Relaxed structures: Pm-3m HoHg(100) on P4/nmm Ba2OTe(001)

2 cells of HoHg(100) on 1 of Ba2OTe(001), with [01-1] along [100]; the film is strained by −2.6% and −2.6% in the plane and +3.5% along its normal. The learned potential PET-MAD placed the film on the substrate, for up to three pairs of terminations. DFT then relaxed up to 6 Å on each side of the interface, with the rest of the substrate held and the rest of the film rigid, and the same atoms of each slab alone.

The interface (8 Ba, 8 Hg, 8 Ho, 4 O and 4 Te atoms), relaxed in r2SCAN+rVV10:
32
Lattice="5.0417 0 0 0 5.0417 0 0 0 48" pbc="T T F"
Ba 0.003 2.524 7.393
Te 2.523 0.003 7.715
O 0.005 2.526 9.773
Ba 5.036 0 10.679
Ba 2.514 2.521 10.675
O 2.521 0 11.556
Te 0 2.521 13.641
Ba 2.521 0 13.995
Ba 0 2.521 17.309
Te 2.521 0 17.663
O 0 2.521 19.748
Ba 5.028 0.002 20.65
Ba 2.514 2.525 20.65
O 2.502 0.006 21.533
Te 5.014 2.529 23.644
Ba 2.495 0.008 23.954
Ho 4.994 2.533 26.824
Ho 2.47 0.013 27.399
Hg 4.989 0.012 28.95
Hg 2.468 2.534 28.95
Ho 4.988 2.534 30.811
Ho 2.467 0.013 30.945
Hg 4.988 0.013 32.723
Hg 2.467 2.534 32.723
Ho 2.467 0.013 34.617
Ho 4.988 2.534 34.617
Hg 4.99 0.019 36.569
Hg 2.47 2.54 36.569
Ho 2.468 0.008 38.49
Ho 4.988 2.529 38.49
Hg 4.987 0.008 40.252
Hg 2.466 2.529 40.252

The strained slab of Pm-3m HoHg(100) alone (8 Hg and 8 Ho atoms), relaxed in r2SCAN+rVV10:
16
Lattice="5.0417 0 0 0 5.0417 0 0 0 26.88" pbc="T T F"
Ho 2.456 0.013 7.023
Ho 4.977 2.533 7.023
Hg 4.977 0.013 8.732
Hg 2.456 2.534 8.732
Ho 2.456 0.014 10.704
Ho 4.977 2.535 10.704
Hg 4.977 0.014 12.551
Hg 2.456 2.535 12.551
Ho 2.456 0.014 14.445
Ho 4.977 2.535 14.445
Hg 4.979 0.02 16.397
Hg 2.459 2.541 16.397
Ho 2.457 0.009 18.318
Ho 4.978 2.53 18.318
Hg 4.976 0.009 20.08
Hg 2.455 2.53 20.08

The interface (8 Ba, 8 Hg, 8 Ho, 4 O and 4 Te atoms), relaxed in r2SCAN+rVV10:
32
Lattice="5.0417 0 0 0 5.0417 0 0 0 46.08" pbc="T T F"
Ba 0.003 2.524 6.706
Te 2.523 0.003 7.028
O 0.005 2.526 9.086
Ba 5.036 0 9.992
Ba 2.514 2.521 9.988
O 2.521 0 10.869
Te 0 2.521 12.954
Ba 2.521 0 13.308
Ba 0 2.521 16.622
Te 2.521 0 16.976
O 0 2.521 19.061
Ba 5.038 0.002 19.952
Ba 2.522 2.525 19.952
O 2.508 0.006 20.839
Te 5.001 2.527 22.938
Ba 2.553 0.001 23.273
Hg 3.337 2.463 25.992
Hg 0.601 4.954 26.126
Ho 0.782 2.436 27.792
Ho 3.19 4.972 27.867
Hg 0.69 4.96 29.741
Hg 3.28 2.448 29.76
Ho 0.729 2.444 31.604
Ho 3.25 4.964 31.604
Hg 3.25 2.444 33.497
Hg 0.729 4.964 33.497
Ho 0.731 2.439 35.413
Ho 3.252 4.96 35.413
Hg 3.249 2.443 37.428
Hg 0.729 4.963 37.428
Ho 0.731 2.436 39.253
Ho 3.252 4.957 39.253

The strained slab of Pm-3m HoHg(100) alone (8 Hg and 8 Ho atoms), relaxed in r2SCAN+rVV10:
16
Lattice="5.0417 0 0 0 5.0417 0 0 0 26.88" pbc="T T F"
Hg 3.249 2.439 6.906
Hg 0.727 4.96 6.906
Ho 0.728 2.439 8.663
Ho 3.248 4.96 8.662
Hg 3.249 2.441 10.58
Hg 0.726 4.961 10.58
Ho 0.727 2.441 12.44
Ho 3.248 4.962 12.44
Hg 3.248 2.441 14.333
Hg 0.727 4.962 14.333
Ho 0.729 2.437 16.248
Ho 3.25 4.957 16.248
Hg 3.247 2.44 18.264
Hg 0.726 4.961 18.264
Ho 0.729 2.433 20.089
Ho 3.25 4.954 20.089
